Relaxed surfaces of N3Nb4Pt2 (R-3m)

Miller indices refer to the conventional cell with roughly a = 2.9 Å, c = 45.4 Å. A slab's termination, or an adsorbate's site, needn't be the most stable one. Unless it was free, the lattice is the bulk crystal's, which may come from another functional.

A (0001) slab (N3Nb4Pt2), relaxed in RPBE:
9
Lattice="2.96 0 0 -1.48 2.5634 0 0 0 27.7373" pbc="T T F"
Pt 0 0 7.436
Nb 0 1.709 9.562
N 0 0 11.027
Nb 0 1.709 12.46
N 0 0 13.869
Nb 1.48 0.854 15.278
N 0 0 16.71
Nb 1.48 0.854 18.176
Pt 0 0 20.301

A (0001) slab with H added as an adsorbate (HN21Nb28Pt14), relaxed in RPBE with the first 35 atoms held:
64
Lattice="-1.48 7.6903 0 -7.4 2.5634 0 0 0 27.7373" pbc="T T F"
Pt 0 0 6.186
Pt -4.44 2.563 6.186
Pt -1.48 2.563 6.186
Pt -5.92 5.127 6.186
Pt -2.96 5.127 6.186
Pt -7.4 7.69 6.186
Pt -4.44 7.69 6.186
Nb -2.96 1.709 8.312
Nb -7.4 4.272 8.312
Nb -4.44 4.272 8.312
Nb -1.48 4.272 8.312
Nb -5.92 6.836 8.312
Nb -2.96 6.836 8.312
Nb -7.4 9.399 8.312
N 0 0 9.777
N -4.44 2.563 9.777
N -1.48 2.563 9.777
N -5.92 5.127 9.777
N -2.96 5.127 9.777
N -7.4 7.69 9.777
N -4.44 7.69 9.777
Nb -2.96 1.709 11.21
Nb -7.4 4.272 11.21
Nb -4.44 4.272 11.21
Nb -1.48 4.272 11.21
Nb -5.92 6.836 11.21
Nb -2.96 6.836 11.21
Nb -7.4 9.399 11.21
N 0 0 12.619
N -4.44 2.563 12.619
N -1.48 2.563 12.619
N -5.92 5.127 12.619
N -2.96 5.127 12.619
N -7.4 7.69 12.619
N -4.44 7.69 12.619
Nb -1.48 0.855 14.025
Nb -5.92 3.418 14.025
Nb -2.96 3.418 14.031
Nb -7.4 5.981 14.03
Nb -4.439 5.982 14.031
Nb -1.48 5.981 14.025
Nb -5.921 8.545 14.031
N 0 0 15.449
N -4.44 2.564 15.462
N -1.48 2.563 15.463
N -5.918 5.127 15.462
N -2.96 5.127 15.463
N -7.401 7.689 15.462
N -4.441 7.692 15.462
Nb -1.464 0.844 16.915
Nb -5.936 3.411 16.915
Nb -2.96 3.418 16.928
Nb -7.403 5.983 16.932
Nb -4.439 5.979 16.933
Nb -1.478 5.999 16.917
Nb -5.918 8.547 16.932
Pt -1.472 2.543 19.043
Pt -4.458 2.573 19.043
Pt -5.924 5.115 19.047
Pt -2.949 5.139 19.043
Pt -7.407 7.696 19.047
Pt -4.43 7.698 19.047
Pt -1.481 7.683 19.111
H -1.48 7.66 20.749

A (0001) slab with H added as an adsorbate (HN21Nb28Pt14), relaxed in RPBE with the first 35 atoms held:
64
Lattice="-1.48 7.6903 0 -7.4 2.5634 0 0 0 27.7373" pbc="T T F"
Pt 0 0 6.186
Pt -4.44 2.563 6.186
Pt -1.48 2.563 6.186
Pt -5.92 5.127 6.186
Pt -2.96 5.127 6.186
Pt -7.4 7.69 6.186
Pt -4.44 7.69 6.186
Nb -2.96 1.709 8.312
Nb -7.4 4.272 8.312
Nb -4.44 4.272 8.312
Nb -1.48 4.272 8.312
Nb -5.92 6.836 8.312
Nb -2.96 6.836 8.312
Nb -7.4 9.399 8.312
N 0 0 9.777
N -4.44 2.563 9.777
N -1.48 2.563 9.777
N -5.92 5.127 9.777
N -2.96 5.127 9.777
N -7.4 7.69 9.777
N -4.44 7.69 9.777
Nb -2.96 1.709 11.21
Nb -7.4 4.272 11.21
Nb -4.44 4.272 11.21
Nb -1.48 4.272 11.21
Nb -5.92 6.836 11.21
Nb -2.96 6.836 11.21
Nb -7.4 9.399 11.21
N 0 0 12.619
N -4.44 2.563 12.619
N -1.48 2.563 12.619
N -5.92 5.127 12.619
N -2.96 5.127 12.619
N -7.4 7.69 12.619
N -4.44 7.69 12.619
Nb -1.48 0.855 14.028
Nb -5.92 3.418 14.027
Nb -2.96 3.418 14.03
Nb -7.399 5.982 14.028
Nb -4.44 5.981 14.027
Nb -1.48 5.982 14.03
Nb -5.92 8.545 14.027
N -4.441 2.567 15.455
N -1.478 2.565 15.464
N -5.921 5.127 15.462
N -2.959 5.126 15.465
N -7.399 7.692 15.46
N -4.44 7.688 15.454
N -1.482 7.689 15.464
Nb -1.485 0.848 16.927
Nb -5.906 3.413 16.917
Nb -2.969 3.416 16.934
Nb -7.4 5.979 16.919
Nb -4.439 5.999 16.921
Nb -1.476 5.981 16.93
Nb -5.916 8.548 16.934
Pt -1.46 2.574 19.04
Pt -5.895 5.106 19.036
Pt -2.984 5.138 19.049
Pt -7.403 7.688 19.042
Pt -1.489 7.691 19.042
Pt -4.404 2.504 19.097
Pt -4.474 7.755 19.096
H -5.21 8.957 20.305

A (0001) slab with H added as an adsorbate (HN21Nb28Pt14), relaxed in RPBE with the first 35 atoms held:
64
Lattice="-1.48 7.6903 0 -7.4 2.5634 0 0 0 27.7373" pbc="T T F"
Pt 0 0 6.186
Pt -4.44 2.563 6.186
Pt -1.48 2.563 6.186
Pt -5.92 5.127 6.186
Pt -2.96 5.127 6.186
Pt -7.4 7.69 6.186
Pt -4.44 7.69 6.186
Nb -2.96 1.709 8.312
Nb -7.4 4.272 8.312
Nb -4.44 4.272 8.312
Nb -1.48 4.272 8.312
Nb -5.92 6.836 8.312
Nb -2.96 6.836 8.312
Nb -7.4 9.399 8.312
N 0 0 9.777
N -4.44 2.563 9.777
N -1.48 2.563 9.777
N -5.92 5.127 9.777
N -2.96 5.127 9.777
N -7.4 7.69 9.777
N -4.44 7.69 9.777
Nb -2.96 1.709 11.21
Nb -7.4 4.272 11.21
Nb -4.44 4.272 11.21
Nb -1.48 4.272 11.21
Nb -5.92 6.836 11.21
Nb -2.96 6.836 11.21
Nb -7.4 9.399 11.21
N 0 0 12.619
N -4.44 2.563 12.619
N -1.48 2.563 12.619
N -5.92 5.127 12.619
N -2.96 5.127 12.619
N -7.4 7.69 12.619
N -4.44 7.69 12.619
Nb -1.48 0.854 14.027
Nb -5.92 3.418 14.029
Nb -2.96 3.417 14.029
Nb -7.399 5.981 14.03
Nb -4.439 5.981 14.029
Nb -1.48 5.981 14.03
Nb -5.92 8.545 14.03
N -4.441 2.563 15.466
N -1.479 2.565 15.456
N -5.92 5.128 15.466
N -2.959 5.126 15.466
N -7.4 7.69 15.467
N -4.442 7.69 15.456
N -8.879 10.252 15.456
Nb -1.48 0.854 16.929
Nb -5.925 3.412 16.92
Nb -2.952 3.417 16.92
Nb -7.412 5.977 16.929
Nb -4.443 5.988 16.92
Nb -1.478 5.994 16.929
Nb -5.91 8.537 16.929
Pt -4.461 2.561 19.04
Pt -5.912 5.146 19.04
Pt -2.947 5.11 19.04
Pt -0.033 0.027 19.084
Pt -1.487 2.522 19.084
Pt -7.4 7.69 19.05
Pt -4.4 7.705 19.084
H -1.48 0.854 20.122

A (0001) slab with OH added as an adsorbate (HN21Nb28OPt14), relaxed in RPBE with the first 35 atoms held:
65
Lattice="-1.48 7.6903 0 -7.4 2.5634 0 0 0 27.7373" pbc="T T F"
Pt 0 0 6.186
Pt -4.44 2.563 6.186
Pt -1.48 2.563 6.186
Pt -5.92 5.127 6.186
Pt -2.96 5.127 6.186
Pt -7.4 7.69 6.186
Pt -4.44 7.69 6.186
Nb -2.96 1.709 8.312
Nb -7.4 4.272 8.312
Nb -4.44 4.272 8.312
Nb -1.48 4.272 8.312
Nb -5.92 6.836 8.312
Nb -2.96 6.836 8.312
Nb -7.4 9.399 8.312
N 0 0 9.777
N -4.44 2.563 9.777
N -1.48 2.563 9.777
N -5.92 5.127 9.777
N -2.96 5.127 9.777
N -7.4 7.69 9.777
N -4.44 7.69 9.777
Nb -2.96 1.709 11.21
Nb -7.4 4.272 11.21
Nb -4.44 4.272 11.21
Nb -1.48 4.272 11.21
Nb -5.92 6.836 11.21
Nb -2.96 6.836 11.21
Nb -7.4 9.399 11.21
N 0 0 12.619
N -4.44 2.563 12.619
N -1.48 2.563 12.619
N -5.92 5.127 12.619
N -2.96 5.127 12.619
N -7.4 7.69 12.619
N -4.44 7.69 12.619
Nb -1.48 0.855 14.026
Nb -5.919 3.418 14.026
Nb -2.96 3.418 14.031
Nb -7.4 5.981 14.029
Nb -4.44 5.981 14.029
Nb -1.48 5.981 14.026
Nb -5.92 8.545 14.03
N 0 0.001 15.458
N -4.44 2.562 15.463
N -1.479 2.563 15.463
N -5.919 5.127 15.46
N -2.96 5.127 15.464
N -7.401 7.689 15.463
N -4.441 7.691 15.462
Nb -1.465 0.844 16.921
Nb -5.935 3.411 16.92
Nb -2.961 3.418 16.93
Nb -7.402 5.979 16.929
Nb -4.44 5.979 16.928
Nb -1.48 6.001 16.915
Nb -5.919 8.547 16.928
Pt -4.441 2.567 19.04
Pt -1.478 2.561 19.043
Pt -5.907 5.133 19.045
Pt -2.956 5.128 19.035
Pt -7.403 7.676 19.038
Pt -4.446 7.703 19.043
Pt -7.393 2.567 19.064
O -8.822 10.067 21.137
H -7.502 3.24 21.556

A (0001) slab with OH added as an adsorbate (HN21Nb28OPt14), relaxed in RPBE with the first 35 atoms held:
65
Lattice="-1.48 7.6903 0 -7.4 2.5634 0 0 0 27.7373" pbc="T T F"
Pt 0 0 6.186
Pt -4.44 2.563 6.186
Pt -1.48 2.563 6.186
Pt -5.92 5.127 6.186
Pt -2.96 5.127 6.186
Pt -7.4 7.69 6.186
Pt -4.44 7.69 6.186
Nb -2.96 1.709 8.312
Nb -7.4 4.272 8.312
Nb -4.44 4.272 8.312
Nb -1.48 4.272 8.312
Nb -5.92 6.836 8.312
Nb -2.96 6.836 8.312
Nb -7.4 9.399 8.312
N 0 0 9.777
N -4.44 2.563 9.777
N -1.48 2.563 9.777
N -5.92 5.127 9.777
N -2.96 5.127 9.777
N -7.4 7.69 9.777
N -4.44 7.69 9.777
Nb -2.96 1.709 11.21
Nb -7.4 4.272 11.21
Nb -4.44 4.272 11.21
Nb -1.48 4.272 11.21
Nb -5.92 6.836 11.21
Nb -2.96 6.836 11.21
Nb -7.4 9.399 11.21
N 0 0 12.619
N -4.44 2.563 12.619
N -1.48 2.563 12.619
N -5.92 5.127 12.619
N -2.96 5.127 12.619
N -7.4 7.69 12.619
N -4.44 7.69 12.619
Nb -1.48 0.855 14.028
Nb -5.92 3.418 14.031
Nb -2.959 3.418 14.03
Nb -7.399 5.981 14.029
Nb -4.441 5.981 14.03
Nb -1.481 5.982 14.03
Nb -5.921 8.545 14.023
N -0.003 0.001 15.465
N -4.44 2.567 15.461
N -1.478 2.563 15.461
N -5.919 5.126 15.466
N -2.96 5.126 15.464
N -7.402 7.691 15.459
N -4.44 7.688 15.459
Nb -1.486 0.848 16.925
Nb -5.902 3.411 16.935
Nb -2.97 3.417 16.93
Nb -7.394 5.975 16.923
Nb -4.437 6 16.932
Nb -1.485 5.982 16.93
Nb -5.924 8.544 16.9
Pt -1.435 2.571 19.027
Pt -5.893 5.112 19.048
Pt -7.446 7.681 19.02
Pt -1.491 7.692 19.046
Pt -4.395 2.489 19.055
Pt -2.984 5.134 19.054
Pt -4.492 7.763 19.053
O -5.262 8.926 20.932
H -3.051 1.652 21.422

A (0001) slab with OH added as an adsorbate (HN21Nb28OPt14), relaxed in RPBE with the first 35 atoms held:
65
Lattice="-1.48 7.6903 0 -7.4 2.5634 0 0 0 27.7373" pbc="T T F"
Pt 0 0 6.186
Pt -4.44 2.563 6.186
Pt -1.48 2.563 6.186
Pt -5.92 5.127 6.186
Pt -2.96 5.127 6.186
Pt -7.4 7.69 6.186
Pt -4.44 7.69 6.186
Nb -2.96 1.709 8.312
Nb -7.4 4.272 8.312
Nb -4.44 4.272 8.312
Nb -1.48 4.272 8.312
Nb -5.92 6.836 8.312
Nb -2.96 6.836 8.312
Nb -7.4 9.399 8.312
N 0 0 9.777
N -4.44 2.563 9.777
N -1.48 2.563 9.777
N -5.92 5.127 9.777
N -2.96 5.127 9.777
N -7.4 7.69 9.777
N -4.44 7.69 9.777
Nb -2.96 1.709 11.21
Nb -7.4 4.272 11.21
Nb -4.44 4.272 11.21
Nb -1.48 4.272 11.21
Nb -5.92 6.836 11.21
Nb -2.96 6.836 11.21
Nb -7.4 9.399 11.21
N 0 0 12.619
N -4.44 2.563 12.619
N -1.48 2.563 12.619
N -5.92 5.127 12.619
N -2.96 5.127 12.619
N -7.4 7.69 12.619
N -4.44 7.69 12.619
Nb -1.48 0.854 14.025
Nb -5.92 3.419 14.03
Nb -2.96 3.418 14.025
Nb -7.399 5.981 14.03
Nb -4.441 5.981 14.03
Nb -1.48 5.981 14.029
Nb -5.921 8.545 14.025
N -4.441 2.565 15.46
N -1.478 2.563 15.46
N -5.92 5.127 15.467
N -2.959 5.127 15.462
N -7.401 7.691 15.462
N -4.441 7.689 15.46
N -1.48 7.689 15.462
Nb -1.478 0.853 16.912
Nb -5.907 3.415 16.935
Nb -2.96 3.42 16.912
Nb -7.409 5.971 16.935
Nb -4.444 5.994 16.935
Nb -1.48 5.981 16.932
Nb -5.922 8.543 16.912
Pt -1.51 2.538 19.033
Pt -4.403 2.551 19.033
Pt -2.961 5.138 19.042
Pt -7.409 7.684 19.042
Pt -4.448 7.729 19.033
Pt -8.87 10.249 19.042
Pt -5.92 5.127 19.053
O -2.96 1.709 20.808
H -2.96 1.709 21.781
